Relaxed structures: P4/mbm Nb3Si2(100) on P63mc AlN(10-10)

4 cells of Nb3Si2(100) on 6 of AlN(10-10), with [012] along [1-210]; the film is strained by +3.1% and −4.6% in the plane and +0.8% along its normal. The learned potential PET-MAD placed the film on the substrate, for up to three pairs of terminations. DFT then relaxed up to 6 Å on each side of the interface, with the rest of the substrate held and the rest of the film rigid, and the same atoms of each slab alone.

The strained slab of P4/mbm Nb3Si2(100) alone (48 Nb and 32 Si atoms), relaxed in r2SCAN+rVV10:
80
Lattice="9.3047 0 0 0 9.9436 0 0 0 25.6" pbc="T T F"
Si 7.058 0.773 6.548
Si 0.079 3.259 6.548
Si 2.405 5.745 6.548
Si 4.731 8.231 6.548
Nb 4.634 0.846 7.148
Nb 6.96 3.332 7.149
Nb 9.286 5.817 7.148
Nb 2.308 8.303 7.148
Nb 9.12 1.011 8.034
Nb 2.141 3.497 8.034
Nb 4.467 5.983 8.033
Nb 6.793 8.469 8.033
Si 2.356 0.774 8.164
Si 4.682 3.26 8.164
Si 7.008 5.746 8.165
Si 0.03 8.232 8.164
Nb 6.47 1.39 9.151
Nb 8.797 3.876 9.151
Nb 1.818 6.362 9.151
Nb 4.144 8.848 9.151
Si 1.243 2.013 9.962
Si 3.569 4.499 9.961
Si 5.895 6.984 9.961
Si 8.222 9.47 9.962
Nb 3.77 1.802 10.322
Nb 6.096 4.288 10.323
Nb 8.423 6.774 10.323
Nb 1.444 9.26 10.322
Nb 8.453 1.777 11.376
Nb 1.475 4.263 11.376
Nb 3.801 6.749 11.376
Nb 6.127 9.235 11.376
Si 5.89 2.038 11.671
Si 8.216 4.524 11.671
Si 1.237 7.01 11.671
Si 3.563 9.496 11.671
Nb 1.821 1.388 12.524
Nb 4.147 3.874 12.524
Nb 6.473 6.36 12.524
Nb 8.799 8.846 12.524
Si 7.048 0.76 13.378
Si 0.07 3.246 13.378
Si 2.396 5.732 13.378
Si 4.722 8.218 13.378
Nb 4.498 0.996 13.688
Nb 6.824 3.482 13.688
Nb 9.15 5.968 13.688
Nb 2.172 8.454 13.688
Nb 9.173 0.983 14.69
Nb 2.194 3.469 14.69
Nb 4.52 5.955 14.69
Nb 6.846 8.441 14.69
Si 2.405 0.74 15.056
Si 4.731 3.226 15.056
Si 7.057 5.712 15.056
Si 0.079 8.198 15.056
Nb 6.457 1.403 15.922
Nb 8.784 3.889 15.922
Nb 1.805 6.375 15.922
Nb 4.131 8.861 15.922
Si 1.222 2.054 16.663
Si 3.548 4.54 16.663
Si 5.874 7.026 16.663
Si 8.2 9.512 16.663
Nb 3.767 1.802 17.134
Nb 6.093 4.288 17.134
Nb 8.419 6.774 17.134
Nb 1.441 9.26 17.134
Nb 8.412 1.806 17.945
Nb 1.433 4.292 17.945
Nb 3.76 6.778 17.945
Nb 6.086 9.264 17.945
Si 5.908 1.982 18.613
Si 8.234 4.468 18.613
Si 1.255 6.954 18.613
Si 3.582 9.439 18.613
Nb 1.823 1.444 19.029
Nb 4.149 3.929 19.029
Nb 6.475 6.415 19.029
Nb 8.802 8.901 19.029
